Relaxed surfaces of Nb6AlBi (P4/nmm)

Miller indices refer to the conventional cell with roughly a = 3.3 Å, c = 27.8 Å. A slab's termination, or an adsorbate's site, needn't be the most stable one. Unless it was free, the lattice is the bulk crystal's, which may come from another functional.

A (001) slab (2 Al, 2 Bi and 12 Nb atoms), relaxed in r2SCAN:
16
Lattice="3.4261 0 0 0 3.4261 0 0 0 37.9905" pbc="T T F"
Bi 2.57 2.57 7.397
Nb 0.857 0.857 9.162
Nb 2.57 2.57 10.641
Nb 0.857 0.857 12.245
Nb 2.57 2.57 13.79
Al 0.857 0.857 15.224
Nb 2.57 2.57 16.647
Nb 0.857 0.857 18.192
Nb 2.57 2.57 19.798
Nb 0.857 0.857 21.343
Al 2.57 2.57 22.767
Nb 0.857 0.857 24.2
Nb 2.57 2.57 25.745
Nb 0.857 0.857 27.349
Nb 2.57 2.57 28.829
Bi 0.857 0.857 30.593
